Relaxed surfaces of HgAs2O6 (P-31m)

Miller indices refer to the conventional cell with roughly a = 4.8 Å, c = 5.0 Å. A slab's termination, or an adsorbate's site, needn't be the most stable one. Unless it was free, the lattice is the bulk crystal's, which may come from another functional.

A (20-21) slab (12 As, 6 Hg and 36 O atoms), relaxed in r2SCAN+rVV10:
54
Lattice="4.8618 0 0 2.4309 10.8421 0 0 0 25.6373" pbc="T T F"
O 0.478 0.352 6.522
O 2.761 7.161 6.904
Hg 2.814 9.155 6.892
O 3.341 2.2 7.564
As 4.511 1.088 7.821
O 3.942 5.266 8.107
As 2.506 6.316 8.397
O 6.481 10.476 8.683
O 5.838 7.159 8.822
O 1.542 4.861 8.89
O 0.614 1.532 9.228
As 4.907 5.777 9.533
Hg 2.535 2.932 9.781
O 3.417 6.885 9.797
O 3.915 9.927 10.02
As 4.868 0.048 10.304
O 4.295 4.301 10.475
O 3.373 0.99 10.816
O 6.376 9.531 11.049
O 5.5 6.164 11.228
As 4.845 10.399 11.519
O 0.937 0.636 11.743
Hg 2.441 7.544 11.87
O 1.517 3.686 11.955
As 4.876 4.711 12.168
O 4.271 8.925 12.432
O 3.36 5.59 12.722
O 3.933 3.316 12.916
O 5.453 10.823 13.205
As 2.416 4.195 13.469
O 5.775 5.22 13.683
Hg 4.852 1.362 13.767
O 6.356 8.269 13.894
As 4.878 9.348 14.118
O 1.793 2.741 14.409
O 3.347 10.216 14.588
O 3.919 7.915 14.822
O 2.998 4.604 15.163
As 2.425 8.858 15.333
O 5.809 9.82 15.617
O 3.875 2.02 15.84
Hg 4.758 5.973 15.856
As 2.386 3.128 16.104
O 1.816 7.374 16.41
O 5.75 4.045 16.747
O 1.455 1.747 16.816
O 3.242 9.271 16.954
As 4.787 2.589 17.241
O 3.35 3.639 17.53
As 2.782 7.817 17.816
O 3.952 6.705 18.073
O 4.531 1.745 18.734
Hg 6.91 10.592 18.745
O 1.953 8.553 19.115

A (10-12) slab (16 As, 8 Hg and 48 O atoms), relaxed in r2SCAN+rVV10 with the first 26 atoms held:
72
Lattice="4.8618 0 0 0 9.7911 0 0 0 30.9389" pbc="T T F"
O 0.922 5.719 12.313
O 1.509 1.053 12.7
As 2.431 2.616 12.963
O 3.019 4.346 13.128
O 4.274 9.471 13.515
As 0 1.409 13.679
O 0.922 2.973 13.942
O 1.509 8.098 14.329
Hg 0 5.098 14.395
O 3.353 2.097 14.462
O 3.94 7.223 14.848
As 0 8.786 15.111
O 0.588 0.725 15.276
O 1.843 5.85 15.663
As 2.431 7.579 15.827
O 3.353 9.143 16.09
Hg 2.431 1.476 16.544
O 3.94 4.477 16.477
O 0.922 8.267 16.61
O 1.509 3.601 16.997
As 2.431 5.165 17.26
O 3.019 6.895 17.424
O 4.274 2.228 17.811
As 0 3.958 17.976
O 0.922 5.522 18.239
O 1.509 0.856 18.626
O 2.946 3.645 6.807
O 1.777 0.942 7.028
As 2.018 2.522 7.684
O 3.853 9.181 7.774
Hg 3.5 5.243 7.976
O 0.646 3.293 8.215
O 1.412 8.265 8.233
As 2.36 9.755 8.561
O 2.91 1.782 8.99
O 4.228 6.785 9.123
As 4.799 8.622 9.209
O 0.86 0.357 9.571
O 1.529 5.523 10.025
O 3.277 9.212 10.073
Hg 0.004 2.417 10.21
O 3.942 4.637 10.542
As 0.028 6.203 10.79
O 0.536 7.924 10.825
O 1.852 3.292 11.381
As 2.425 5.031 11.521
O 3.367 6.581 11.765
O 3.934 1.907 12.186
Hg 2.413 8.701 12.189
O 3.359 4.667 18.753
Hg 0.017 7.664 18.75
O 3.925 9.784 19.174
As 0.006 1.543 19.418
O 0.579 3.282 19.558
As 2.403 0.371 20.149
O 1.895 8.441 20.113
O 3.35 1.937 20.397
Hg 2.427 4.157 20.729
O 0.902 1.051 20.914
O 4.016 7.153 20.866
O 1.571 6.217 21.368
As 2.494 7.743 21.73
O 3.065 9.581 21.816
O 4.383 4.792 21.949
As 0.071 6.61 22.378
O 1.785 3.281 22.724
O 1.019 8.1 22.706
Hg 3.793 1.331 22.963
O 3.439 7.184 23.165
As 0.413 4.052 23.255
O 0.654 5.632 23.91
O 4.346 2.929 24.132
